Relaxed surfaces of YAlH6 (R-3m)

Miller indices refer to the conventional cell with roughly a = 6.2 Å, c = 6.0 Å. A slab's termination, or an adsorbate's site, needn't be the most stable one. Unless it was free, the lattice is the bulk crystal's, which may come from another functional.

A (11-20) slab (4 Al, 24 H and 4 Y atoms), relaxed in r2SCAN+rVV10 with the first 12 atoms held:
32
Lattice="4.1102 0 0 -1.2111 5.229 0 0 0 26.9133" pbc="T T F"
Y 2.055 0 11.9
H 0.015 1.025 11.9
Al -0.606 2.615 11.9
H 2.885 4.204 11.9
H 2.402 1.98 13.037
H 0.497 3.249 13.037
H 1.102 0.634 13.876
H 1.797 4.595 13.876
Al 0 0 15.013
H 3.49 1.589 15.013
Y 1.45 2.615 15.013
H -0.591 3.64 15.013
H 1.066 0.874 7.577
H 1.833 4.355 7.577
Al 0 0 8.584
H 3.381 1.56 8.732
H -0.482 3.669 8.732
Y 1.45 2.615 8.952
H 1.047 0.624 9.881
H 1.852 4.606 9.881
H 2.396 1.982 10.786
H 0.503 3.247 10.786
H 1.108 0.632 16.127
H 1.791 4.597 16.127
H 2.458 1.991 17.032
H 0.442 3.238 17.032
Y 2.055 0 17.962
H 0.123 1.054 18.181
H 2.776 4.175 18.181
Al -0.606 2.615 18.329
H 2.439 1.741 19.336
H 0.46 3.488 19.336

A (10-10) slab (6 Al, 36 H and 6 Y atoms), relaxed in r2SCAN+rVV10 with the first 22 atoms held:
48
Lattice="5.9789 0 0 0 6.2261 0 0 0 26.9125" pbc="T T F"
H 3.082 3.113 11.245
H 5.075 1.137 11.417
H 5.075 5.089 11.417
H 0.904 1.976 11.901
H 0.904 4.25 11.901
H 2.897 0 12.073
Al 1.993 3.113 12.558
Y 4.982 3.113 12.558
H 1.089 0 13.042
H 3.082 1.976 13.214
H 3.082 4.25 13.214
H 4.89 1.137 13.698
H 4.89 5.089 13.698
H 0.904 3.113 13.871
Al 0 0 14.355
Y 2.989 0 14.355
H 5.075 3.113 14.839
H 1.089 1.137 15.011
H 1.089 5.089 15.011
H 2.897 1.976 15.496
H 2.897 4.25 15.496
H 4.89 0 15.668
H 1.1 3.113 7.582
H 4.552 1.998 8.218
H 4.552 4.228 8.218
Al 5.785 3.113 8.717
Y 2.872 3.113 9.127
H 5.213 0 9.516
H 0.91 1.919 9.513
H 0.91 4.307 9.513
H 2.885 1.117 10.013
H 2.885 5.109 10.013
H 4.818 3.113 10.207
Al 4.013 0 10.681
Y 0.934 0 10.834
Y 1.059 3.113 16.079
Al 3.959 3.113 16.231
H 3.154 0 16.706
H 5.087 1.996 16.899
H 5.087 4.231 16.899
H 1.083 1.194 17.399
H 2.759 3.113 17.397
H 1.083 5.032 17.399
Y 5.1 0 17.786
Al 2.187 0 18.196
H 3.42 1.115 18.694
H 3.42 5.111 18.694
H 0.893 0 19.33
